Relaxed structures: F-43m CdS(111)A on P-3m1 Ge2Sb2Te5(0001)

4 cells of CdS(111)A on 4 of Ge2Sb2Te5(0001), with [1-10] along [11-20]; the film is strained by +2.4% and +2.4% in the plane and −2.3% along its normal. The learned potential PET-MAD placed the film on the substrate, for up to three pairs of terminations. DFT then relaxed up to 6 Å on each side of the interface, with the rest of the substrate held and the rest of the film rigid, and the same atoms of each slab alone.

The strained slab of F-43m CdS(111)A alone (28 Cd and 28 S atoms), relaxed in r2SCAN+rVV10:
56
Lattice="8.4865 0 0 -4.2433 7.3495 0 0 0 34.56" pbc="T T F"
S 2.308 1.339 6.735
S 6.301 1.339 6.735
Cd 0.06 2.335 6.66
S 4.306 4.798 6.725
Cd -2.189 6.244 6.659
Cd 2.316 6.245 6.658
S 0.063 4.941 6.764
Cd 2.204 1.272 9.268
Cd 6.402 1.271 9.27
Cd 0.061 4.934 9.349
Cd 4.304 4.901 9.259
S 0.06 0.03 10.052
S 4.302 0.031 10.077
S -2.059 3.71 10.076
S 2.18 3.71 10.076
Cd 0.055 0.028 12.606
Cd 4.299 0.028 12.606
Cd -2.066 3.702 12.606
Cd 2.177 3.702 12.606
S 0.056 2.477 13.364
S 4.299 2.477 13.364
S -2.066 6.152 13.364
S 2.177 6.152 13.364
Cd 0.055 2.477 15.914
Cd 4.299 2.477 15.914
Cd -2.066 6.152 15.914
Cd 2.177 6.152 15.914
S 2.177 1.252 16.672
S 6.42 1.252 16.672
S 0.056 4.927 16.672
S 4.299 4.927 16.672
Cd 2.177 1.252 19.222
Cd 6.42 1.252 19.222
Cd 0.055 4.927 19.222
Cd 4.299 4.927 19.222
S 0.056 0.027 19.98
S 4.299 0.027 19.98
S -2.066 3.702 19.98
S 2.177 3.702 19.98
Cd 0.055 0.028 22.529
Cd 4.299 0.028 22.529
Cd -2.066 3.702 22.529
Cd 2.177 3.702 22.529
S -2.067 6.153 22.83
S 0.056 2.478 23.387
S 4.298 2.477 23.389
S 2.176 6.152 23.388
Cd -2.02 6.128 25.213
Cd -0.047 2.414 26.001
Cd 4.412 2.408 26.004
Cd 2.186 6.279 26.003
S 2.181 1.068 26.614
S -0.09 5.015 26.637
S 4.46 5.01 26.61
S 6.428 1.251 26.922
Cd -2.087 6.159 27.902

The interface (28 Cd, 16 Ge, 28 S, 16 Sb and 40 Te atoms), relaxed in r2SCAN+rVV10:
128
Lattice="8.4865 0 0 -4.2433 7.3495 0 0 0 69.12" pbc="T T F"
Te 2.125 1.227 6.879
Te 6.368 1.227 6.879
Te 0.003 4.902 6.879
Te 4.247 4.902 6.879
Sb 0.006 0.004 8.585
Sb 4.249 0.004 8.585
Sb -2.116 3.679 8.585
Sb 2.127 3.679 8.585
Te 0.002 2.452 10.601
Te 4.245 2.452 10.601
Te -2.12 6.127 10.601
Te 2.124 6.127 10.601
Ge 2.122 1.225 12.261
Ge 6.365 1.225 12.261
Ge 0 4.9 12.261
Ge 4.243 4.9 12.261
Te 0 0 13.979
Te 4.243 0 13.979
Te -2.122 3.675 13.979
Te 2.122 3.675 13.979
Ge 0 2.45 15.698
Ge 4.243 2.45 15.698
Ge -2.122 6.125 15.698
Ge 2.122 6.125 15.698
Te 2.122 1.225 17.358
Te 6.365 1.225 17.358
Te 0 4.9 17.358
Te 4.243 4.9 17.358
Sb 0 0 19.387
Sb 4.243 0 19.387
Sb -2.122 3.675 19.387
Sb 2.122 3.675 19.387
Te 0 2.45 21.09
Te 4.243 2.45 21.09
Te -2.122 6.125 21.09
Te 2.122 6.125 21.09
Te 2.122 1.225 24.2
Te 6.365 1.225 24.2
Te 0 4.9 24.2
Te 4.243 4.9 24.2
Sb 0 0 25.902
Sb 4.243 0 25.902
Sb -2.122 3.675 25.902
Sb 2.122 3.675 25.902
Te 0 2.45 27.932
Te 4.243 2.45 27.932
Te -2.122 6.125 27.932
Te 2.122 6.125 27.932
Ge 2.122 1.225 29.591
Ge 6.365 1.225 29.591
Ge 0 4.9 29.591
Ge 4.243 4.9 29.591
Te 0 0 31.31
Te 4.243 0 31.31
Te -2.122 3.675 31.31
Te 2.122 3.675 31.31
Ge 0 2.45 33.029
Ge 4.243 2.45 33.029
Ge -2.122 6.125 33.029
Ge 2.122 6.125 33.029
Te 2.118 1.228 34.663
Te 6.423 1.231 34.67
Te 0.025 4.847 34.67
Te 4.263 4.889 34.8
Sb -0.011 0.036 36.713
Sb 2.084 3.665 36.714
Sb 6.357 3.68 36.748
Sb 0.006 7.346 36.695
Te 4.252 2.349 38.389
Te 2.08 6.149 38.372
Te -2.029 6.168 38.389
Te 0.018 2.44 38.574
S 4.263 4.894 40.205
Cd 4.263 2.628 41.608
Cd -2.26 6.029 41.609
Cd 2.303 6.028 41.611
Cd 0.018 2.448 41.727
S 0.024 7.343 42.127
S 0.023 0.092 42.503
S -2.02 3.623 42.506
S 2.06 3.621 42.504
Cd 4.255 0 44.752
Cd 0.012 0.02 45.023
Cd -2.093 3.666 45.025
Cd 2.117 3.665 45.023
S 2.135 1.224 45.711
S 6.379 1.224 45.711
S 0.014 4.899 45.711
S 4.257 4.899 45.711
Cd 2.135 1.224 48.261
Cd 6.379 1.224 48.261
Cd 0.014 4.899 48.261
Cd 4.257 4.899 48.261
S 0.014 2.449 49.019
S 4.257 2.449 49.019
S -2.108 6.124 49.019
S 2.136 6.124 49.019
Cd 0.014 2.449 51.569
Cd 4.257 2.449 51.569
Cd -2.108 6.124 51.569
Cd 2.135 6.124 51.569
S -2.108 3.674 52.327
S 2.135 3.674 52.327
S -4.229 7.349 52.327
S 0.014 7.349 52.327
Cd -2.108 3.674 54.877
Cd 2.135 3.674 54.877
Cd -4.23 7.348 54.877
Cd 0.014 7.348 54.877
S 2.135 1.224 55.635
S 6.379 1.224 55.635
S 0.014 4.899 55.635
S 4.257 4.899 55.635
Cd 2.149 1.233 58.188
Cd 6.359 1.23 58.189
Cd 0.01 4.897 58.157
Cd 4.254 4.878 58.189
S 0.011 2.435 58.941
S 4.255 2.447 58.906
S -2.121 6.131 58.942
S 2.143 6.127 58.941
Cd 0.015 2.939 61.432
Cd -1.684 5.875 61.434
Cd 1.705 5.877 61.435
Cd 4.254 2.45 61.479
S 4.253 0.05 62.356
S 2.175 3.648 62.357
S 6.337 3.644 62.357

The strained slab of F-43m CdS(111)A alone (28 Cd and 28 S atoms), relaxed in r2SCAN+rVV10:
56
Lattice="8.4865 0 0 -4.2433 7.3495 0 0 0 35.84" pbc="T T F"
S 4.257 4.906 6.729
Cd 4.257 2.728 8.175
Cd -2.343 5.992 8.176
Cd 2.372 5.993 8.175
S 4.261 0.002 8.709
Cd 0.013 2.456 9.117
S 0.017 0.035 9.27
S -2.083 3.664 9.275
S 2.111 3.663 9.271
Cd 4.249 0.002 11.364
Cd -2.117 3.677 11.794
Cd 2.131 3.677 11.79
Cd -4.237 7.347 11.789
S 2.13 1.225 12.446
S 6.373 1.225 12.446
S 0.008 4.899 12.446
S 4.252 4.899 12.446
Cd 2.13 1.225 14.996
Cd 6.373 1.225 14.996
Cd 0.008 4.899 14.996
Cd 4.251 4.899 14.996
S 0.008 2.45 15.754
S 4.252 2.45 15.754
S -2.113 6.124 15.754
S 2.13 6.124 15.754
Cd 0.008 2.45 18.304
Cd 4.251 2.45 18.304
Cd -2.114 6.124 18.304
Cd 2.13 6.124 18.304
S 0.008 0 19.062
S 4.252 0 19.062
S -2.113 3.675 19.062
S 2.13 3.675 19.062
Cd 0.008 0 21.611
Cd 4.251 0 21.611
Cd -2.114 3.675 21.611
Cd 2.13 3.675 21.611
S 2.13 1.225 22.369
S 6.373 1.225 22.369
S 0.008 4.899 22.369
S 4.252 4.899 22.369
Cd 2.144 1.234 24.923
Cd 6.353 1.231 24.924
Cd 0.004 4.898 24.892
Cd 4.248 4.878 24.924
S 4.249 2.448 25.641
S 0.006 2.435 25.676
S -2.127 6.131 25.676
S 2.137 6.128 25.675
Cd 4.249 2.451 28.213
Cd 0.01 2.94 28.167
Cd -1.689 5.875 28.169
Cd 1.699 5.878 28.17
S 4.247 0.051 29.09
S 2.17 3.649 29.092
S 6.331 3.645 29.092
